Relaxed crystal structures

BaLu2O4 (Pnma), relaxed in r2SCAN:
{"group": "Pnma", "cell": {"a": 10.314, "b": 3.386, "c": 11.963}, "sites": [["Ba", "4c", 0.2464, 0.25, 0.1499], ["Lu", "4c", 0.0723, 0.25, 0.3895], ["Lu", "4c", 0.0783, 0.25, 0.8922], ["O", "4c", 0.0703, 0.25, 0.574], ["O", "4c", 0.2907, 0.25, 0.8454], ["O", "4c", 0.3861, 0.25, 0.518], ["O", "4c", 0.4806, 0.25, 0.2826]]}

SrDy2O4 (Pnma), relaxed in r2SCAN:
{"group": "Pnma", "cell": {"a": 10.064, "b": 3.409, "c": 11.908}, "sites": [["Sr", "4c", 0.2477, 0.25, 0.1495], ["Dy", "4c", 0.0767, 0.25, 0.8891], ["Dy", "4c", 0.0778, 0.25, 0.3882], ["O", "4c", 0.0743, 0.25, 0.5777], ["O", "4c", 0.2882, 0.25, 0.8249], ["O", "4c", 0.3739, 0.25, 0.5199], ["O", "4c", 0.4855, 0.25, 0.2836]]}

Y2BeO4 (Pnma), relaxed in r2SCAN:
{"group": "Pnma", "cell": {"a": 10.402, "b": 3.535, "c": 9.896}, "sites": [["Y", "4c", 0.0902, 0.25, 0.1771], ["Y", "4c", 0.1166, 0.25, 0.5885], ["Be", "4c", 0.1948, 0.25, 0.8742], ["O", "4c", 0.0142, 0.25, 0.3854], ["O", "4c", 0.0464, 0.25, 0.8512], ["O", "4c", 0.2499, 0.25, 0.0174], ["O", "4c", 0.2786, 0.25, 0.7447]]}

CaLu2O4 (Pnma), relaxed in r2SCAN:
{"group": "Pnma", "cell": {"a": 9.705, "b": 3.292, "c": 11.579}, "sites": [["Ca", "4c", 0.2454, 0.25, 0.149], ["Lu", "4c", 0.077, 0.25, 0.8898], ["Lu", "4c", 0.0786, 0.25, 0.3875], ["O", "4c", 0.0785, 0.25, 0.5803], ["O", "4c", 0.2864, 0.25, 0.8179], ["O", "4c", 0.368, 0.25, 0.5214], ["O", "4c", 0.4917, 0.25, 0.2861]]}

BaNd2O4 (Pnma), relaxed in r2SCAN:
{"group": "Pnma", "cell": {"a": 10.639, "b": 3.616, "c": 12.512}, "sites": [["Ba", "4c", 0.2493, 0.25, 0.1471], ["Nd", "4c", 0.0752, 0.25, 0.8874], ["Nd", "4c", 0.0807, 0.25, 0.3889], ["O", "4c", 0.0705, 0.25, 0.5771], ["O", "4c", 0.2875, 0.25, 0.8289], ["O", "4c", 0.3764, 0.25, 0.5181], ["O", "4c", 0.4866, 0.25, 0.2828]]}

CaSc2O4 (Pnma), relaxed in r2SCAN:
{"group": "Pnma", "cell": {"a": 9.435, "b": 3.136, "c": 11.091}, "sites": [["Ca", "4c", 0.2443, 0.25, 0.1527], ["Sc", "4c", 0.0701, 0.25, 0.3876], ["Sc", "4c", 0.0802, 0.25, 0.893], ["O", "4c", 0.08, 0.25, 0.5756], ["O", "4c", 0.2923, 0.25, 0.8281], ["O", "4c", 0.3765, 0.25, 0.524], ["O", "4c", 0.4779, 0.25, 0.284]]}
